Relaxed structures from a DFT study of the Σ83 (119)[1-10] symmetric tilt grain boundary in rock-salt ZrN

They can include metastable forms and reference structures, such as a clean host or a free molecule. Learned potentials proposed many of the starting structures, and made any amorphous part.

One form of the boundary (50 N and 50 Zr atoms), relaxed in r2SCAN:
100
Lattice="3.2427 0 0 1.6214 14.7713 0 0 0 27.2784" pbc="T T T"
Zr 4.053 12.431 0.01
N 2.432 14.007 0.364
Zr 2.432 0.825 0.697
N 0.811 2.425 1.047
Zr 2.432 4.021 1.289
N 0.811 5.622 1.517
Zr 2.432 7.233 1.661
N 4.053 8.87 1.81
Zr 2.432 10.479 2.066
N 4.053 12.06 2.295
Zr 2.432 13.66 2.617
N 2.432 0.49 2.972
Zr 0.811 2.089 3.288
N 2.432 3.647 3.637
Zr 0.811 5.253 3.809
N 2.432 6.883 3.915
Zr 4.053 8.507 4.056
N 2.432 10.143 4.213
Zr 4.053 11.811 4.567
N 2.432 13.327 4.926
Zr 2.432 0.113 5.127
N 0.811 1.67 5.648
Zr 2.432 3.243 5.905
N 0.811 4.861 6.191
Zr 2.432 6.534 6.185
N 4.053 8.183 6.267
Zr 2.432 9.747 6.417
N 2.432 9.529 8.427
Zr 0.811 4.813 8.541
N 2.432 6.447 8.493
Zr 4.053 8.072 8.494
N 2.432 3.179 8.677
Zr 0.811 1.606 9.196
N 2.432 0.011 9.402
Zr 2.432 13.239 9.895
N 4.053 11.685 10.177
Zr 2.432 10.136 10.392
N 4.053 8.45 10.666
Zr 2.432 6.773 10.813
N 0.811 5.167 10.877
Zr 2.432 3.606 11.13
N 0.811 1.996 11.357
Zr 2.432 0.426 11.736
N 2.432 13.596 12.041
Zr 4.053 12.007 12.429
N 2.432 10.407 12.679
Zr 4.053 8.785 12.865
N 2.432 7.182 13.055
Zr 0.811 5.566 13.192
N 2.432 3.95 13.413
Zr 0.811 2.341 13.649
N 2.432 0.764 14.003
Zr 2.432 13.946 14.336
N 4.053 12.347 14.686
Zr 2.432 10.75 14.928
N 4.053 9.149 15.156
Zr 2.432 7.539 15.3
N 0.811 5.901 15.449
Zr 2.432 4.292 15.705
N 0.811 2.711 15.934
Zr 2.432 1.111 16.256
N 2.432 14.281 16.611
Zr 4.053 12.682 16.927
N 2.432 11.124 17.276
Zr 4.053 9.518 17.448
N 2.432 7.889 17.554
Zr 0.811 6.265 17.695
N 2.432 4.629 17.852
Zr 0.811 2.961 18.207
N 2.432 1.444 18.565
Zr 2.432 14.658 18.766
N 4.053 13.101 19.287
Zr 2.432 11.528 19.545
Zr 2.432 8.237 19.824
N 4.053 9.91 19.83
N 0.811 6.588 19.906
Zr 2.432 5.024 20.056
N 2.432 5.243 22.066
Zr 0.811 6.699 22.133
N 2.432 8.324 22.132
Zr 4.053 9.958 22.18
N 2.432 11.592 22.316
Zr 4.053 13.165 22.835
N 2.432 14.761 23.041
Zr 2.432 1.532 23.534
N 0.811 3.086 23.816
Zr 2.432 4.635 24.031
N 0.811 6.322 24.305
Zr 2.432 7.998 24.452
N 4.053 9.605 24.516
Zr 2.432 11.165 24.769
N 4.053 12.775 24.997
Zr 2.432 14.345 25.375
N 2.432 1.175 25.68
Zr 0.811 2.764 26.068
N 2.432 4.364 26.318
Zr 0.811 5.986 26.504
N 2.432 7.589 26.694
Zr 4.053 9.205 26.832
N 2.432 10.821 27.052

One form of the boundary (48 N and 48 Zr atoms), relaxed in r2SCAN:
96
Lattice="3.2427 0 0 1.6214 14.7713 0 0 0 25.9397" pbc="T T T"
N 2.432 13.762 0.193
Zr 2.432 0.562 0.504
N 0.811 2.158 0.768
Zr 2.432 3.753 0.93
N 0.811 5.403 1.087
Zr 2.432 7.029 1.33
N 4.053 8.645 1.552
Zr 2.432 10.29 1.802
N 4.053 11.846 2.013
Zr 2.432 13.318 2.563
N 2.432 0.158 2.832
Zr 0.811 1.798 3.056
N 2.432 3.408 3.223
Zr 0.811 5.042 3.315
N 2.432 6.706 3.466
Zr 4.053 8.367 3.802
N 2.432 9.799 3.873
N 2.432 13.151 4.863
Zr 4.053 14.642 5.041
N 0.811 1.484 5.516
Zr 2.432 11.049 5.454
Zr 2.432 3.138 5.556
N 0.811 4.722 5.574
Zr 2.432 6.271 5.588
N 2.432 9.907 7.223
Zr 4.053 8.48 7.31
N 2.432 6.758 7.666
Zr 0.811 5.031 7.836
N 2.432 3.348 7.897
Zr 0.811 1.743 8.184
N 2.432 0.198 8.439
Zr 2.432 13.478 8.98
N 4.053 11.927 9.179
Zr 2.432 10.384 9.33
N 4.053 8.709 9.556
Zr 2.432 7.069 9.784
N 0.811 5.444 10.056
Zr 2.432 3.794 10.219
N 0.811 2.207 10.422
Zr 2.432 0.652 10.816
N 2.432 13.828 11.149
Zr 4.053 12.241 11.451
N 2.432 10.645 11.635
Zr 4.053 9.048 11.832
N 2.432 7.411 12.045
Zr 0.811 5.781 12.259
N 2.432 4.17 12.494
Zr 0.811 2.546 12.737
N 2.432 1.009 13.163
Zr 2.432 14.209 13.474
N 4.053 12.614 13.738
Zr 2.432 11.018 13.9
N 4.053 9.369 14.057
Zr 2.432 7.742 14.3
N 0.811 6.126 14.522
Zr 2.432 4.481 14.771
N 0.811 2.925 14.983
Zr 2.432 1.453 15.533
N 2.432 14.613 15.802
Zr 4.053 12.974 16.026
N 2.432 11.363 16.193
Zr 4.053 9.73 16.284
N 2.432 8.065 16.436
N 2.432 4.973 16.843
Zr 0.811 6.404 16.772
N 2.432 1.62 17.833
Zr 0.811 0.129 18.011
Zr 2.432 3.722 18.424
N 4.053 10.049 18.544
Zr 2.432 11.633 18.525
N 4.053 13.287 18.486
Zr 2.432 8.5 18.558
N 2.432 4.864 20.192
Zr 0.811 6.291 20.279
N 2.432 8.014 20.636
Zr 4.053 9.74 20.806
N 2.432 11.423 20.867
Zr 4.053 13.028 21.154
N 2.432 14.573 21.409
Zr 2.432 1.294 21.949
N 0.811 2.844 22.149
Zr 2.432 4.387 22.299
N 0.811 6.062 22.525
Zr 2.432 7.702 22.754
N 4.053 9.327 23.026
Zr 2.432 10.977 23.189
N 4.053 12.564 23.392
Zr 2.432 14.12 23.785
N 2.432 0.943 24.119
Zr 0.811 2.53 24.421
N 2.432 4.126 24.604
Zr 0.811 5.723 24.802
N 2.432 7.36 25.015
Zr 4.053 8.99 25.229
N 2.432 10.601 25.464
Zr 4.053 12.225 25.707

One form of the boundary (98 N and 98 Zr atoms), relaxed in r2SCAN:
196
Lattice="6.4854 0 0 -1.6214 14.7713 0 0 0 26.5789" pbc="T T T"
Zr 2.439 0.717 0.28
Zr 5.67 0.719 0.288
N 4.056 2.32 0.548
N 0.81 2.315 0.586
Zr 2.437 3.908 0.837
Zr 5.674 3.908 0.836
N 0.813 5.527 1.03
N 4.054 5.533 1.012
Zr 2.428 7.141 1.245
Zr 5.681 7.141 1.244
N 0.811 8.746 1.448
N 4.056 8.758 1.422
Zr -0.796 10.362 1.608
Zr 2.42 10.362 1.612
N 0.81 11.966 1.893
N 4.055 11.966 1.929
Zr -0.797 13.573 2.204
Zr 2.42 13.576 2.183
N 2.433 0.37 2.612
N 5.676 0.368 2.575
Zr 0.821 1.972 2.829
Zr 4.046 1.964 2.871
N 2.434 3.518 3.169
N 5.674 3.514 3.164
Zr 0.812 5.121 3.287
Zr 4.054 5.129 3.254
N 2.429 6.8 3.438
N 5.679 6.8 3.437
Zr 0.812 8.516 3.675
Zr 4.053 8.516 3.706
N -0.817 10.042 3.878
N 2.439 10.041 3.886
Zr 0.813 11.648 4.06
Zr 4.055 11.626 4.086
N 2.47 13.189 4.446
N -0.848 13.181 4.466
Zr 4.051 14.737 4.73
Zr 0.812 14.688 4.799
N 0.813 1.54 5.246
N 4.052 1.529 5.264
Zr 2.427 3.144 5.515
Zr 5.683 3.156 5.508
N 0.812 4.757 5.597
N 4.053 4.772 5.596
Zr 2.45 6.366 5.603
Zr 5.655 6.368 5.603
N 4.053 7.801 5.621
Zr 0.809 11.111 7.183
Zr 4.051 8.447 7.543
N -0.69 9.749 7.457
N 2.308 9.748 7.455
Zr 0.809 8.138 7.661
N 2.468 6.604 7.802
N 5.639 6.605 7.801
N 2.44 3.257 7.933
N 5.666 3.26 7.93
Zr 0.809 4.89 7.896
Zr 4.056 4.954 7.921
Zr 0.809 1.69 8.413
Zr 4.053 1.693 8.402
N 5.67 0.112 8.599
N 2.436 0.161 8.698
Zr 2.451 13.378 9.046
Zr -0.831 13.383 9.05
N 0.808 11.768 9.277
N 4.051 11.79 9.388
Zr -0.845 10.217 9.605
Zr 2.462 10.214 9.604
N 0.808 8.533 9.836
N 4.053 8.551 9.818
Zr 2.437 6.906 10.001
Zr 5.666 6.906 10.003
N 0.809 5.312 10.181
N 4.053 5.302 10.208
Zr 2.423 3.691 10.346
Zr 5.683 3.69 10.348
N 0.814 2.098 10.635
N 4.049 2.102 10.621
Zr 5.677 0.525 10.945
Zr 2.429 0.528 10.97
N -0.806 13.691 11.265
N 2.425 13.695 11.256
Zr 0.81 12.087 11.516
Zr 4.05 12.122 11.625
N -0.817 10.508 11.878
N 2.434 10.509 11.879
Zr 0.81 8.882 12.062
Zr 4.051 8.907 12.055
N 2.432 7.283 12.261
N 5.673 7.284 12.262
Zr 0.81 5.656 12.459
Zr 4.051 5.665 12.463
N 2.427 4.052 12.619
N 5.678 4.053 12.617
Zr 0.808 2.456 12.93
Zr 4.055 2.458 12.916
N 2.427 0.866 13.213
N 5.678 0.864 13.208
Zr -0.806 14.053 13.577
Zr 2.425 14.055 13.57
N 0.808 12.451 13.837
N 4.054 12.456 13.876
Zr -0.81 10.863 14.125
Zr 2.427 10.863 14.126
N 0.81 9.239 14.302
N 4.051 9.244 14.32
Zr -0.817 7.63 14.533
Zr 2.437 7.631 14.535
N 0.808 6.014 14.712
N 4.053 6.025 14.738
Zr 2.444 4.41 14.902
Zr 5.66 4.409 14.897
N 0.809 2.805 15.219
N 4.054 2.806 15.183
Zr 2.444 1.195 15.472
Zr 5.661 1.198 15.493
N -0.812 14.403 15.864
N 2.431 14.401 15.901
Zr 4.043 12.8 16.119
Zr 0.818 12.807 16.16
Zr 0.811 9.642 16.543
N -0.81 11.257 16.454
N 2.43 11.253 16.459
Zr 4.052 9.651 16.577
N -0.815 7.972 16.727
N 2.435 7.971 16.727
Zr 0.811 6.255 16.995
Zr 4.052 6.256 16.964
N 2.425 4.731 17.176
N 5.682 4.729 17.168
Zr 4.051 3.123 17.349
Zr 0.809 3.146 17.375
N 2.394 1.582 17.735
N 5.712 1.59 17.755
Zr 0.813 0.035 18.02
Zr 4.052 0.083 18.088
N 4.052 13.232 18.535
N 0.812 13.242 18.553
Zr -0.819 11.615 18.798
Zr 2.437 11.627 18.804
N 0.811 6.97 18.91
Zr -0.791 8.403 18.892
Zr 2.414 8.405 18.893
N 0.811 10 18.885
N 4.052 10.014 18.887
Zr 4.055 3.661 20.473
N 2.557 5.023 20.744
N 5.554 5.022 20.746
Zr 0.813 6.325 20.833
Zr 4.055 6.634 20.95
N -0.774 8.166 21.091
N 2.396 8.167 21.091
Zr 0.808 9.817 21.21
Zr 4.055 9.881 21.185
N -0.802 11.511 21.22
N 2.424 11.515 21.222
Zr 0.811 13.079 21.691
Zr 4.055 13.081 21.702
N -0.806 14.66 21.889
N 2.428 14.61 21.988
Zr 2.413 1.393 22.336
Zr 5.695 1.388 22.34
N 4.056 3.003 22.566
N 0.813 2.982 22.677
Zr 2.402 4.558 22.894
Zr 5.709 4.554 22.894
N 0.811 6.22 23.107
N 4.056 6.238 23.126
Zr -0.802 7.865 23.292
Zr 2.427 7.865 23.291
N 0.811 9.469 23.497
N 4.055 9.459 23.47
Zr -0.819 11.081 23.637
Zr 2.442 11.08 23.636
N 0.815 12.669 23.91
N 4.051 12.673 23.924
Zr -0.813 14.246 24.234
Zr 2.435 14.243 24.259
N 2.439 1.076 24.546
N 5.67 1.08 24.555
Zr 4.054 2.684 24.805
Zr 0.814 2.649 24.914
N 2.43 4.262 25.169
N 5.681 4.263 25.168
Zr 0.813 5.864 25.344
Zr 4.054 5.889 25.352
N -0.809 7.488 25.551
N 2.432 7.488 25.551
Zr 4.054 9.115 25.749
Zr 0.813 9.106 25.752
N -0.814 10.718 25.907
N 2.437 10.719 25.908
Zr 0.809 12.314 26.206
Zr 4.056 12.315 26.219
N -0.814 13.907 26.497
N 2.437 13.905 26.503

One form of the boundary (48 N and 48 Zr atoms), relaxed in r2SCAN:
96
Lattice="3.2427 0 0 1.6214 14.7713 0 0 0 26.0426" pbc="T T T"
N 1.621 9.778 0.298
Zr 3.243 11.379 0.484
N 1.621 12.993 0.737
Zr 3.243 14.603 0.897
N 3.243 1.464 1.072
Zr 1.621 3.083 1.409
N 3.243 4.664 1.631
Zr 1.621 6.257 1.916
N 3.243 7.84 2.247
Zr 1.621 9.441 2.573
N 3.243 11.038 2.788
Zr 1.621 12.619 2.955
N 3.243 14.256 3.125
Zr 3.243 1.133 3.305
N 1.621 2.745 3.618
Zr 3.243 4.401 3.912
N 1.621 5.92 4.229
Zr 3.243 7.49 4.446
N 1.621 9.018 5.029
Zr 3.243 10.621 5.102
N 1.621 12.296 5.218
Zr 3.243 13.979 5.372
N 3.243 0.777 5.523
Zr 1.621 2.204 5.742
N 3.243 13.602 7.416
N 3.243 10.554 7.481
Zr 1.621 12.192 7.461
Zr 1.621 8.958 7.755
N 3.243 7.37 8.021
Zr 1.621 5.815 8.49
N 3.243 4.314 8.804
Zr 1.621 2.729 9.018
N 3.243 1.104 9.259
Zr 3.243 14.337 9.352
N 1.621 12.617 9.668
Zr 3.243 10.94 9.858
N 1.621 9.352 10.018
Zr 3.243 7.819 10.386
N 1.621 6.213 10.664
Zr 3.243 4.63 11.019
N 1.621 3.032 11.212
Zr 3.243 1.441 11.508
N 3.243 14.571 11.642
Zr 1.621 12.961 11.873
N 3.243 11.368 12.126
Zr 1.621 9.748 12.34
N 3.243 8.16 12.667
Zr 1.621 6.573 12.984
N 3.243 4.993 13.32
Zr 1.621 3.392 13.506
N 3.243 1.778 13.758
Zr 1.621 0.168 13.918
N 1.621 13.307 14.094
Zr 3.243 11.688 14.43
N 1.621 10.107 14.652
Zr 3.243 8.514 14.937
N 1.621 6.932 15.268
Zr 3.243 5.33 15.594
N 1.621 3.733 15.81
Zr 3.243 2.152 15.976
N 1.621 0.515 16.146
Zr 1.621 13.638 16.327
N 3.243 12.026 16.639
Zr 1.621 10.371 16.933
N 3.243 8.852 17.25
Zr 1.621 7.281 17.468
N 3.243 5.753 18.05
Zr 1.621 4.15 18.123
N 3.243 2.475 18.239
Zr 1.621 0.792 18.394
N 1.621 13.995 18.545
Zr 3.243 12.567 18.764
N 1.621 1.169 20.437
Zr 3.243 2.579 20.482
N 1.621 4.217 20.502
Zr 3.243 5.813 20.776
N 1.621 7.401 21.043
Zr 3.243 8.957 21.512
N 1.621 10.457 21.825
Zr 3.243 12.042 22.039
N 1.621 13.667 22.281
Zr 1.621 0.435 22.374
N 3.243 2.154 22.689
Zr 1.621 3.832 22.88
N 3.243 5.42 23.039
Zr 1.621 6.952 23.407
N 3.243 8.558 23.686
Zr 1.621 10.142 24.04
N 3.243 11.74 24.234
Zr 1.621 13.33 24.529
N 1.621 0.2 24.664
Zr 3.243 1.81 24.894
N 1.621 3.403 25.147
Zr 3.243 5.023 25.361
N 1.621 6.611 25.688
Zr 3.243 8.198 26.006

One form of the boundary (48 N and 48 Zr atoms), relaxed in r2SCAN:
96
Lattice="3.2427 0 0 1.6214 14.7713 0 0 0 26.5415" pbc="T T T"
Zr 4.053 12.354 0.051
N 2.432 13.943 0.327
Zr 2.432 0.754 0.664
N 0.811 2.35 0.973
Zr 2.432 3.947 1.219
N 0.811 5.569 1.425
Zr 2.432 7.183 1.628
N 4.053 8.798 1.817
Zr 2.432 10.407 2
N 4.053 12.003 2.335
Zr 2.432 13.607 2.623
N 2.432 0.411 2.965
Zr 0.811 2.009 3.242
N 2.432 3.56 3.543
Zr 0.811 5.155 3.664
N 2.432 6.837 3.815
Zr 4.053 8.544 4.093
N 2.432 10.097 4.261
Zr 4.053 11.669 4.487
N 2.432 13.204 4.956
Zr 2.432 0.018 5.135
N 0.811 1.573 5.653
Zr 2.432 3.184 5.898
N 0.811 4.815 5.985
Zr 2.432 6.448 5.985
N 4.053 7.916 6.052
Zr 4.053 8.13 8.061
N 2.432 6.558 8.219
N 2.432 3.237 8.315
Zr 0.811 4.902 8.298
Zr 0.811 1.643 8.757
N 2.432 0.074 8.967
Zr 2.432 13.317 9.486
N 4.053 11.742 9.665
Zr 2.432 10.21 9.948
N 4.053 8.543 10.27
Zr 2.432 6.901 10.428
N 0.811 5.271 10.573
Zr 2.432 3.648 10.735
N 0.811 2.06 10.996
Zr 2.432 0.491 11.314
N 2.432 13.665 11.657
Zr 4.053 12.067 11.97
N 2.432 10.463 12.199
Zr 4.053 8.879 12.425
N 2.432 7.252 12.656
Zr 0.811 5.611 12.838
N 2.432 4.009 12.994
Zr 0.811 2.418 13.322
N 2.432 0.828 13.597
Zr 2.432 14.017 13.934
N 4.053 12.421 14.243
Zr 2.432 10.824 14.49
N 4.053 9.202 14.696
Zr 2.432 7.588 14.899
N 0.811 5.973 15.088
Zr 2.432 4.364 15.271
N 0.811 2.769 15.605
Zr 2.432 1.164 15.894
N 2.432 14.36 16.235
Zr 4.053 12.763 16.512
N 2.432 11.212 16.814
Zr 4.053 9.616 16.935
N 2.432 7.934 17.085
Zr 0.811 6.227 17.364
N 2.432 4.674 17.532
Zr 0.811 3.102 17.757
N 2.432 1.568 18.227
Zr 2.432 14.753 18.405
N 4.053 13.198 18.923
Zr 2.432 11.587 19.169
N 0.811 6.855 19.323
Zr 2.432 8.324 19.256
N 4.053 9.956 19.256
Zr 0.811 6.641 21.332
N 2.432 8.213 21.49
Zr 4.053 9.869 21.569
N 2.432 11.535 21.586
Zr 4.053 13.128 22.028
N 2.432 14.697 22.238
Zr 2.432 1.454 22.757
N 0.811 3.03 22.936
Zr 2.432 4.561 23.219
N 0.811 6.228 23.541
Zr 2.432 7.87 23.699
N 4.053 9.5 23.844
Zr 2.432 11.123 24.006
N 4.053 12.712 24.266
Zr 2.432 14.28 24.584
N 2.432 1.106 24.928
Zr 0.811 2.704 25.241
N 2.432 4.308 25.47
Zr 0.811 5.892 25.695
N 2.432 7.519 25.927
Zr 4.053 9.161 26.109
N 2.432 10.762 26.265

The cleaved cell (50 N and 50 Zr atoms, net moment 0.8 μB), relaxed in r2SCAN:
100
Lattice="3.2427 0 0 1.6214 14.7713 0 0 0 40.2797" pbc="T T F"
N 2.433 9.315 7.283
Zr 4.054 8.043 7.453
N 2.433 6.338 7.606
N 2.433 3.215 8.049
Zr 0.811 4.809 7.98
Zr 0.811 1.642 8.477
N 2.433 0.051 8.552
Zr 2.433 13.288 8.998
N 4.054 11.691 9.136
Zr 2.433 10.128 9.194
N 4.054 8.443 9.561
Zr 2.433 6.804 9.926
N 0.811 5.189 10.068
Zr 2.433 3.596 10.384
N 0.811 1.993 10.601
Zr 2.433 0.403 10.904
N 2.433 13.568 11.149
Zr 4.054 11.971 11.444
N 2.433 10.384 11.626
Zr 4.054 8.8 11.859
N 2.433 7.219 12.17
Zr 0.811 5.588 12.318
N 2.433 3.975 12.629
Zr 0.811 2.344 12.839
N 2.433 0.752 13.157
Zr 2.433 13.915 13.42
N 4.054 12.324 13.719
Zr 2.433 10.743 13.964
N 4.054 9.146 14.182
Zr 2.433 7.567 14.389
N 0.811 5.927 14.578
Zr 2.433 4.308 14.865
N 0.811 2.722 15.106
Zr 2.433 1.108 15.389
N 2.433 14.279 15.692
Zr 4.054 12.675 15.986
N 2.433 11.114 16.294
Zr 4.054 9.519 16.534
N 2.433 7.894 16.643
Zr 0.811 6.289 16.831
N 2.433 4.649 17.003
Zr 0.811 2.97 17.361
N 2.433 1.436 17.69
Zr 2.433 14.64 17.857
N 4.054 13.09 18.337
Zr 2.433 11.508 18.536
Zr 2.433 8.279 18.926
N 0.811 6.63 19.047
N 4.054 9.938 18.964
Zr 2.433 5.064 19.193
N 2.433 5.293 21.199
Zr 0.811 6.745 21.28
N 2.433 8.369 21.269
Zr 4.054 9.993 21.365
N 2.433 11.595 21.576
Zr 4.054 13.153 22.076
N 2.433 14.745 22.237
Zr 2.433 1.526 22.693
N 0.811 3.093 22.937
Zr 2.433 4.646 23.146
N 0.811 6.345 23.439
Zr 2.433 8.018 23.629
N 4.054 9.618 23.691
Zr 2.433 11.165 24.003
N 4.054 12.769 24.239
Zr 2.433 14.345 24.574
N 2.433 1.181 24.842
Zr 0.811 2.769 25.188
N 2.433 4.383 25.432
Zr 0.811 6.015 25.632
N 2.433 7.604 25.897
Zr 4.054 9.233 26.028
N 2.433 10.815 26.334
Zr 4.054 12.411 26.532
N 2.433 13.993 26.856
Zr 2.433 0.816 27.114
N 0.811 2.43 27.409
Zr 2.433 4.037 27.68
N 0.811 5.664 27.863
Zr 2.433 7.266 28.144
N 4.054 8.88 28.311
Zr 2.433 10.465 28.668
N 4.054 12.051 28.85
Zr 2.433 13.643 29.111
N 2.433 0.48 29.383
Zr 0.811 2.085 29.631
N 2.433 3.669 29.935
Zr 0.811 5.273 30.112
N 2.433 6.883 30.375
Zr 4.054 8.52 30.609
N 2.433 10.127 30.897
Zr 4.054 11.821 31.146
N 2.433 13.358 31.443
Zr 2.433 0.166 31.543
N 0.811 1.741 31.963
Zr 2.433 3.342 32.059
N 0.811 4.887 32.451
Zr 2.433 6.509 32.499
N 4.054 8.062 32.926
Zr 2.433 9.55 32.997
